Relaxed surfaces of TaGa3Co4 (Pmmn)

Miller indices refer to the conventional cell with roughly a = 5.8 Å, b = 4.1 Å, c = 8.2 Å. A slab's termination, or an adsorbate's site, needn't be the most stable one. Unless it was free, the lattice is the bulk crystal's, which may come from another functional.

A (001) slab (16 Co, 12 Ga and 4 Ta atoms, net moment 13.1 μB), relaxed in r2SCAN:
32
Lattice="4.1222 0 0 0 5.8193 0 0 0 29.315" pbc="T T F"
Ga 2.061 0 7.446
Co 0 1.478 7.442
Ga 2.061 2.91 7.382
Co 0 4.342 7.442
Ta 0 0 9.459
Co 2.061 1.472 9.526
Ga 0 2.91 9.526
Co 2.061 4.347 9.526
Ga 2.061 0 11.57
Co 0 1.432 11.61
Ta 2.061 2.91 11.614
Co 0 4.388 11.61
Ga 0 0 13.649
Ga 0 2.91 13.617
Co 2.061 1.443 13.659
Co 2.061 4.376 13.659
Ga 2.061 0 15.698
Co 0 1.467 15.656
Ga 2.061 2.91 15.666
Co 0 4.353 15.656
Ta 0 0 17.701
Co 2.061 1.478 17.705
Ga 0 2.91 17.745
Co 2.061 4.341 17.705
Ga 2.061 0 19.789
Co 0 1.438 19.789
Co 0 4.382 19.789
Ta 2.061 2.91 19.856
Ga 0 0 21.933
Co 2.061 1.432 21.873
Ga 0 2.91 21.869
Co 2.061 4.387 21.873

A (010) slab (24 Co, 18 Ga and 6 Ta atoms, net moment 17 μB), relaxed in r2SCAN:
48
Lattice="5.8193 0 0 0 8.21 0 0 0 25.2055" pbc="T T F"
Ga 2.91 7.19 7.272
Ga 0 3.096 7.397
Ta 0 7.111 7.427
Co 1.415 1.025 7.477
Co 4.405 1.025 7.477
Ga 2.91 3.05 7.456
Co 1.503 5.105 7.58
Co 4.316 5.105 7.58
Ga 0 1.043 9.494
Ta 2.91 1.055 9.469
Ga 0 5.127 9.526
Co 1.439 7.163 9.46
Co 4.38 7.163 9.46
Co 1.446 3.103 9.567
Co 4.373 3.103 9.567
Ga 2.91 5.134 9.569
Co 1.443 1.044 11.575
Co 4.377 1.044 11.575
Ga 0 3.085 11.593
Ga 2.91 3.056 11.582
Co 1.46 5.107 11.578
Co 4.359 5.107 11.578
Ta 0 7.156 11.562
Ga 2.91 7.194 11.555
Ta 2.91 1.054 13.644
Co 1.449 3.103 13.628
Co 4.37 3.103 13.628
Ga 2.91 5.125 13.613
Ga 0 5.154 13.623
Co 1.467 7.166 13.63
Co 4.352 7.166 13.63
Ga 0 1.016 13.651
Ga 0 3.076 15.637
Co 1.464 5.107 15.639
Co 4.356 5.107 15.639
Co 1.471 1.047 15.745
Co 4.348 1.047 15.745
Ga 2.91 3.083 15.679
Ta 0 7.155 15.737
Ga 2.91 7.167 15.711
Co 1.406 3.105 17.626
Co 4.413 3.105 17.626
Ga 0 5.16 17.749
Co 1.495 7.185 17.728
Co 4.324 7.185 17.728
Ta 2.91 1.099 17.779
Ga 2.91 5.114 17.808
Ga 0 1.02 17.933

A (212) slab (40 Co, 30 Ga and 10 Ta atoms, net moment 32.5 μB), relaxed in r2SCAN:
80
Lattice="10.0632 0 0 3.3652 9.5137 0 0 0 23.1785" pbc="T T F"
Ga 7.487 6.284 7.331
Ga 0.902 1.399 7.393
Ga 5.899 1.445 7.417
Ga 4.154 3.93 7.365
Ga 9.217 3.918 7.385
Ga 10.965 8.611 7.39
Co 3.427 1.496 7.485
Co 8.417 1.545 7.482
Co 1.629 3.841 7.478
Co 6.672 3.887 7.549
Ta 2.507 6.235 7.461
Co 10.018 6.288 7.539
Ta 5.945 8.568 7.499
Co 5.044 6.216 7.648
Co 3.393 8.598 7.557
Co 8.445 8.584 7.569
Co 1.72 0.258 9.532
Ga 4.21 0.335 9.522
Co 6.7 0.275 9.544
Ta 9.199 0.294 9.494
Ta 2.545 2.668 9.487
Co 5.059 2.724 9.511
Ga 7.562 2.654 9.518
Co 10.053 2.662 9.501
Ga 10.878 5.035 9.513
Co 3.34 5.087 9.506
Co 8.334 5.077 9.504
Co 11.741 7.388 9.509
Co 6.728 7.477 9.543
Ga 5.867 5.088 9.605
Ga 4.203 7.436 9.563
Ga 9.225 7.433 9.577
Ta 9.201 3.875 11.547
Ga 0.831 1.497 11.572
Co 3.371 1.486 11.59
Ga 5.85 1.49 11.559
Co 8.355 1.482 11.582
Co 6.683 3.846 11.562
Co 1.686 3.863 11.586
Ga 4.177 3.875 11.566
Ta 2.545 6.24 11.631
Ga 7.569 6.241 11.612
Co 5.063 6.269 11.617
Co 10.06 6.252 11.593
Co 3.39 8.633 11.597
Ga 5.896 8.626 11.62
Co 8.375 8.629 11.589
Ga 10.914 8.618 11.607
Co 1.681 0.327 13.634
Co 6.66 0.343 13.647
Co 5.018 2.638 13.635
Ga 2.521 2.683 13.602
Ga 7.543 2.679 13.616
Ga 5.879 5.028 13.574
Ga 4.171 0.267 13.656
Ta 9.245 0.308 13.684
Co 10.068 2.727 13.669
Co 3.411 5.038 13.674
Co 8.406 5.028 13.673
Ga 10.931 5.081 13.666
Co 6.687 7.391 13.668
Ta 9.2 7.447 13.691
Ga 4.184 7.461 13.66
Co 11.756 7.454 13.677
Co 6.701 3.899 15.531
Co 3.3 1.531 15.609
Co 8.353 1.517 15.621
Co 1.727 3.827 15.64
Co 5.074 6.228 15.63
Ta 5.801 1.547 15.68
Ta 9.239 3.88 15.717
Co 10.116 6.274 15.701
Co 3.329 8.571 15.697
Co 8.319 8.62 15.693
Ga 0.781 1.505 15.789
Ga 4.259 3.831 15.847
Ga 2.529 6.198 15.794
Ga 7.592 6.186 15.813
Ga 5.847 8.671 15.762
Ga 10.844 8.716 15.785
